Relaxed point defects in HgMg2Te3 (Imm2)

Each is one defect in a periodic cell, named by the atoms that it adds and removes. Nearby atoms may have rearranged, and its site needn't be the most stable one. Unless it was free, the lattice is the bulk crystal's, which may come from another functional.

Mg in place of one Te atom (Hg8Mg17Te23, charge +1, atomic moments summing to 0.3 μB), loosely relaxed in r2SCAN+rVV10:
48
Lattice="9.1863 0 -6.4382 -9.1863 0 -6.4382 0 13.7192 0" pbc="T T T"
Mg 0.004 4.564 -12.84
Mg -0.002 9.126 -12.833
Te -2.297 9.095 -11.264
Te -2.268 4.548 -11.227
Te 2.223 4.459 -11.164
Te 2.366 13.609 -11.162
Te -2.265 13.611 -11.143
Mg -2.746 2.268 -9.836
Mg 2.399 2.211 -9.582
Hg 2.289 6.824 -9.562
Mg 2.342 11.226 -9.558
Mg 0.041 0.001 -9.481
Hg -2.302 6.863 -9.523
Mg -2.311 11.231 -9.531
Te -4.687 11.363 -8.085
Te 4.715 11.393 -8.092
Te 4.627 2.293 -7.968
Te 4.602 6.871 -7.958
Te 0.02 11.396 -8
Te -4.69 2.268 -7.936
Te -4.613 6.829 -7.923
Te 0 6.756 -7.9
Hg 0.232 1.945 -7.315
Hg 4.188 13.614 -6.487
Mg 4.606 4.594 -6.374
Mg -4.595 9.14 -6.39
Mg 0.003 9.091 -6.379
Mg 4.603 9.165 -6.4
Hg -4.195 13.573 -6.446
Mg -4.653 4.553 -6.319
Mg -0.019 4.546 -6.195
Te -1.908 0.12 -4.989
Te 1.957 0.096 -4.932
Te 2.344 4.565 -4.759
Te -6.891 9.08 -4.834
Te 2.307 9.246 -4.837
Te -2.295 9.26 -4.833
Te -2.368 4.558 -4.746
Mg -2.201 11.617 -3.322
Mg 2.223 11.571 -3.29
Mg -2.33 2.215 -3.227
Mg 2.277 2.24 -3.205
Hg -2.299 6.947 -3.191
Hg 2.321 6.941 -3.191
Te -0.029 2.34 -1.616
Te -0.002 11.378 -1.609
Te 0.007 6.854 -1.55
Hg 0.08 0.009 -0.087

Mg in place of one Te atom (Hg8Mg17Te23, charge +3, atomic moments summing to 0.6 μB), relaxed in r2SCAN+rVV10:
48
Lattice="9.1863 0 -6.4382 -9.1863 0 -6.4382 0 13.7192 0" pbc="T T T"
Hg 0.004 0.011 -12.86
Mg -0.016 4.784 -12.855
Mg -2.864 2.375 -10.137
Mg 2.868 2.361 -10.132
Hg -2.393 7.014 -9.667
Hg 2.414 7.002 -9.684
Mg -2.309 11.415 -9.726
Mg 2.312 11.412 -9.73
Te 0.01 6.9 -8.198
Te -4.624 11.315 -8.237
Te 4.629 11.317 -8.245
Te 0.002 11.51 -8.21
Te -4.67 2.402 -8.119
Te 4.678 2.391 -8.118
Te -4.657 6.962 -8.089
Te 4.657 6.967 -8.083
Hg -4.804 13.644 -6.805
Hg 4.819 13.634 -6.792
Mg 0.005 9.195 -6.656
Mg 4.619 4.699 -6.554
Mg -4.648 4.704 -6.543
Mg 4.598 9.201 -6.45
Mg -4.59 9.193 -6.45
Mg 0.008 13.317 -6.223
Mg -0.021 5.215 -6.094
Te -2.463 0.064 -5.025
Te 2.475 0.061 -5.02
Te 2.341 4.542 -4.963
Te -2.233 9.222 -5.014
Te 2.242 9.233 -5.013
Te -2.375 4.558 -4.947
Te -6.9 4.687 -4.914
Te 6.868 4.705 -4.921
Te -6.896 9.223 -4.948
Te 6.902 9.227 -4.945
Te -6.867 13.701 -4.862
Te 6.879 13.709 -4.849
Hg -2.313 6.942 -3.354
Hg 2.338 6.93 -3.391
Mg -2.275 11.425 -3.353
Hg 0.002 0.056 -3.297
Mg -2.243 2.355 -3.28
Mg 2.248 2.352 -3.277
Mg 2.278 11.427 -3.34
Te 0.017 6.875 -1.761
Te 0.004 2.471 -1.564
Te -0.004 11.316 -1.623
Mg 0.002 8.995 -0.01

Mg in place of one Te atom (Hg8Mg17Te23, charge -1, atomic moments summing to 0.4 μB), relaxed in r2SCAN+rVV10:
48
Lattice="9.1863 0 -6.4382 -9.1863 0 -6.4382 0 13.7192 0" pbc="T T T"
Mg 0.009 9.129 -12.694
Te -2.192 4.569 -11.314
Te 2.187 4.573 -11.304
Te -2.316 13.666 -11.245
Te 2.319 13.671 -11.247
Te -2.233 8.927 -11.08
Te 2.227 8.913 -11.05
Mg -2.319 2.286 -9.731
Mg 2.319 2.287 -9.729
Mg -0.004 5.248 -9.663
Mg -2.343 11.303 -9.719
Mg 2.325 11.307 -9.719
Hg -1.653 7.097 -8.188
Te -0.011 11.461 -8.168
Te -4.619 2.402 -8.118
Te 4.622 2.407 -8.121
Te 0 2.484 -8.123
Te -4.642 6.916 -8.092
Te 4.639 6.912 -8.102
Hg 1.654 7.018 -8.071
Te -4.647 11.313 -8.089
Te 4.638 11.318 -8.098
Mg 0.005 9.109 -6.672
Mg -0.001 4.892 -6.589
Hg -4.635 13.707 -6.601
Hg 4.652 13.71 -6.608
Hg 0 -0.001 -6.459
Mg -4.672 4.705 -6.469
Mg 4.663 4.708 -6.468
Mg -4.797 9.064 -6.329
Mg 4.784 9.067 -6.346
Te -2.286 4.644 -4.973
Te 2.28 4.635 -4.963
Te -2.28 9.216 -5.005
Te 2.286 9.22 -4.994
Te -2.348 0.02 -4.859
Te 2.353 0.018 -4.871
Mg 2.309 2.347 -3.342
Mg -2.306 2.359 -3.346
Mg -2.275 11.413 -3.276
Mg 2.272 11.421 -3.274
Hg -2.234 6.973 -3.246
Hg 2.242 6.966 -3.247
Te 0 2.187 -1.786
Te -0.002 11.294 -1.651
Te 0.003 6.874 -1.561
Mg 0.001 4.427 -0.188
Hg 0.003 13.62 -0.013

Mg in place of one Te atom (Hg8Mg17Te23, charge -3, atomic moments summing to 0.4 μB), relaxed in r2SCAN+rVV10:
48
Lattice="9.1863 0 -6.4382 -9.1863 0 -6.4382 0 13.7192 0" pbc="T T T"
Hg 0.012 0.136 -12.707
Te 2.273 0.247 -10.963
Te -2.212 0.3 -10.924
Hg -2.201 6.949 -9.676
Mg -2.228 11.499 -9.653
Hg 2.228 6.947 -9.622
Mg 2.275 11.495 -9.619
Mg 2.209 2.684 -9.345
Mg -2.171 2.773 -9.247
Mg 0.065 0.791 -8.729
Te -4.702 2.311 -8.111
Te -4.586 6.826 -8.079
Te -4.548 11.274 -8.139
Te 4.572 11.296 -8.051
Te 4.674 2.299 -8.045
Te 4.591 6.813 -8.031
Te 0.011 11.55 -8.018
Te -0.012 6.729 -7.946
Mg -0.012 3.754 -7.26
Mg -4.545 4.526 -6.489
Mg -9.145 9.149 -6.457
Mg -4.537 9.091 -6.451
Mg -0.001 9.163 -6.526
Mg 4.537 4.53 -6.426
Mg 4.556 9.073 -6.42
Hg -4.747 13.623 -6.403
Hg 4.717 13.643 -6.291
Hg -0.166 1.28 -6.048
Te -2.121 4.341 -5.155
Te 2.103 4.378 -5.098
Te -6.851 4.642 -4.913
Te 6.876 4.635 -4.922
Te -2.248 9.096 -4.862
Te 2.255 9.109 -4.86
Te -6.852 9.264 -4.873
Te 6.909 9.265 -4.905
Te 2.301 13.559 -4.788
Te -2.417 13.541 -4.681
Hg -2.311 6.549 -3.405
Hg 2.27 6.621 -3.364
Mg -2.325 2.211 -3.308
Mg 2.289 2.187 -3.343
Mg 2.3 11.362 -3.176
Mg -2.297 11.303 -3.138
Te -0.003 2.316 -1.686
Te -0.002 6.873 -1.615
Te 0.009 11.477 -1.53
Mg 0.015 4.581 -0.039

Hg in place of one Te atom (Hg9Mg16Te23, charge -2), relaxed in r2SCAN+rVV10:
48
Lattice="9.1863 0 -6.4382 -9.1863 0 -6.4382 0 13.7192 0" pbc="T T T"
Mg -0.015 9.152 -12.853
Mg -0.006 4.49 -12.837
Te 2.266 4.634 -11.262
Te -2.239 4.664 -11.214
Mg -2.297 2.342 -9.757
Mg 2.323 2.336 -9.758
Mg -2.319 11.343 -9.799
Mg 2.27 11.339 -9.786
Hg 0.125 5.434 -8.975
Hg -1.628 7.851 -8.402
Hg 1.666 7.937 -8.385
Te 4.504 6.803 -8.152
Te -0.034 11.429 -8.172
Te 0.016 2.108 -8.14
Te -4.59 2.348 -8.123
Te 4.604 2.365 -8.112
Te -4.496 6.825 -8.148
Te -4.563 11.317 -8.112
Te 4.532 11.312 -8.109
Hg -4.609 13.688 -6.574
Hg 4.598 13.69 -6.586
Mg 0.02 4.336 -6.479
Mg -4.688 4.642 -6.466
Mg -0.012 9.155 -6.544
Mg 4.724 4.648 -6.43
Mg -4.639 9.02 -6.442
Mg 4.618 9.005 -6.446
Hg -0.009 13.593 -6.399
Te -2.289 4.571 -4.974
Te 2.308 4.576 -4.952
Te -6.909 9.065 -4.885
Te 6.886 9.06 -4.876
Te -2.288 9.17 -4.872
Te 2.267 9.167 -4.865
Te -6.869 13.71 -4.84
Te -2.349 13.703 -4.799
Te 2.335 13.701 -4.807
Te 6.857 13.716 -4.844
Mg -2.309 2.337 -3.297
Mg 2.315 2.331 -3.295
Mg -2.343 11.391 -3.222
Mg 2.309 11.393 -3.221
Hg -2.308 6.856 -3.144
Hg 2.305 6.869 -3.12
Te 0.001 2.316 -1.727
Te -0.019 11.389 -1.684
Te -0.009 6.816 -1.554
Hg -0.006 0.001 -0.043

Hg in place of one Te atom (Hg9Mg16Te23, charge -1, atomic moments summing to 0.6 μB), relaxed in r2SCAN+rVV10:
48
Lattice="9.1863 0 -6.4382 -9.1863 0 -6.4382 0 13.7192 0" pbc="T T T"
Mg 0.007 4.479 -12.862
Mg -0.026 9.142 -12.852
Te -2.286 9.084 -11.272
Te 2.238 9.103 -11.251
Te -2.234 4.679 -11.24
Mg -2.29 2.347 -9.77
Mg 2.328 2.356 -9.769
Mg -2.336 11.389 -9.757
Mg 2.29 11.416 -9.738
Hg 0.074 5.288 -9.033
Hg 1.569 7.804 -8.595
Hg -1.549 7.852 -8.547
Te -0.029 11.432 -8.155
Te 0.02 2.084 -8.14
Te -4.571 2.344 -8.131
Te 4.596 2.375 -8.112
Te 4.423 6.849 -8.103
Te -4.421 6.861 -8.103
Te -4.599 11.301 -8.093
Te 4.562 11.325 -8.095
Hg -4.608 13.692 -6.575
Hg 4.609 13.712 -6.575
Mg 0.024 4.3 -6.452
Mg -4.65 4.617 -6.469
Mg -0.029 9.171 -6.544
Mg 4.685 4.636 -6.422
Mg -4.652 9.032 -6.39
Mg 4.63 9.047 -6.416
Hg -0.003 13.589 -6.36
Te -2.283 4.584 -4.945
Te 2.306 4.576 -4.915
Te 2.253 9.143 -4.914
Te -2.289 9.168 -4.879
Te -6.865 0.011 -4.845
Te 6.865 0.003 -4.843
Te -6.905 4.659 -4.849
Te -2.354 13.706 -4.802
Te 2.349 13.699 -4.806
Mg -2.312 2.33 -3.282
Mg 2.317 2.314 -3.271
Mg -2.322 11.405 -3.222
Mg 2.298 11.384 -3.247
Hg -2.345 6.874 -3.149
Hg 2.347 6.881 -3.132
Te -0.001 2.292 -1.723
Te -0.004 11.366 -1.676
Te -0.006 6.823 -1.561
Hg -0.001 13.703 -0.044

One Hg vacancy (Hg15Mg32Te48, charge -2), relaxed in r2SCAN+rVV10:
95
Lattice="9.1863 0 -12.8764 9.1863 0 12.8764 9.1863 -13.7192 0" pbc="T T T"
Te 16.093 -9.227 -11.293
Te 11.465 -4.491 -11.292
Mg 16.079 -11.555 -9.695
Hg 16.077 -6.916 -9.667
Hg 11.484 -6.801 -9.667
Mg 11.479 -2.161 -9.697
Te 13.794 -11.407 -8.078
Te 18.372 -11.398 -8.072
Te 9.186 -2.32 -8.073
Te 13.764 -2.31 -8.078
Te 13.78 -6.86 -7.981
Hg 13.747 -13.717 -6.395
Mg 13.778 -9.169 -6.42
Mg 18.372 -9.18 -6.417
Mg 9.187 -4.537 -6.416
Mg 13.779 -4.549 -6.421
Hg 9.188 -0.001 -6.431
Te 11.487 -9.196 -4.846
Te 16.074 -9.192 -4.835
Te 20.67 -9.19 -4.836
Te 6.888 -4.527 -4.837
Te 11.484 -4.526 -4.834
Te 16.071 -4.525 -4.848
Te 6.888 -0.001 -4.755
Te 11.487 0.001 -4.754
Mg 16.042 -11.431 -3.159
Mg 20.702 -11.429 -3.159
Hg 6.896 -6.869 -3.208
Hg 11.479 -6.87 -3.207
Hg 16.082 -6.85 -3.207
Hg 20.665 -6.849 -3.207
Mg 6.855 -2.29 -3.158
Mg 11.518 -2.288 -3.158
Mg 11.371 -11.412 -3.111
Mg 16.186 -2.309 -3.113
Te 13.751 -11.436 -1.609
Te 18.372 -11.396 -1.617
Te 22.993 -11.435 -1.608
Te 4.566 -2.279 -1.605
Te 9.187 -2.322 -1.618
Te 13.809 -2.279 -1.608
Te 9.183 -11.593 -1.509
Te 9.186 -6.877 -1.534
Te 13.78 -6.858 -1.537
Te 18.374 -6.841 -1.534
Te 18.375 -2.127 -1.512
Mg 9.183 -9.286 -0.083
Mg 18.374 -4.431 -0.082
Mg 13.758 -9.186 0.01
Mg 22.983 -9.185 0.01
Mg 18.371 -9.145 0.028
Mg 9.186 -4.573 0.027
Mg 4.574 -4.531 0.01
Mg 13.799 -4.53 0.01
Hg 9.188 0 0.055
Hg 13.558 -13.714 0.209
Hg 23.191 -13.716 0.205
Te 25.6 -13.717 1.533
Te 1.958 -0.001 1.528
Te 11.462 -9.228 1.584
Te 16.066 -9.168 1.596
Te 20.676 -9.169 1.596
Te 6.88 -4.549 1.596
Te 11.491 -4.55 1.595
Te 16.095 -4.49 1.584
Te 16.039 -13.717 1.656
Te 11.523 -0.001 1.656
Mg 11.476 -11.559 3.179
Mg 16.07 -11.426 3.239
Mg 20.673 -11.428 3.237
Hg 11.485 -6.918 3.206
Hg 16.079 -6.799 3.206
Mg 6.884 -2.29 3.237
Mg 11.487 -2.291 3.238
Mg 16.079 -2.16 3.182
Te 13.761 -11.41 4.798
Te 18.372 -11.395 4.81
Te 9.186 -2.322 4.809
Te 13.794 -2.31 4.8
Te 9.188 -6.87 4.893
Te 13.781 -6.86 4.891
Te 18.373 -6.848 4.894
Mg 13.777 -9.169 6.453
Mg 18.371 -9.147 6.466
Mg 9.188 -4.571 6.465
Mg 13.78 -4.551 6.452
Hg 4.629 0 6.482
Hg 9.187 0.001 6.483
Te 16.068 -9.194 8.029
Te 11.49 -4.524 8.028
Te 6.898 0 8.14
Te 11.476 0 8.139
Mg 16.184 -11.411 9.763
Mg 11.377 -2.308 9.763
Te 13.78 -6.858 11.338
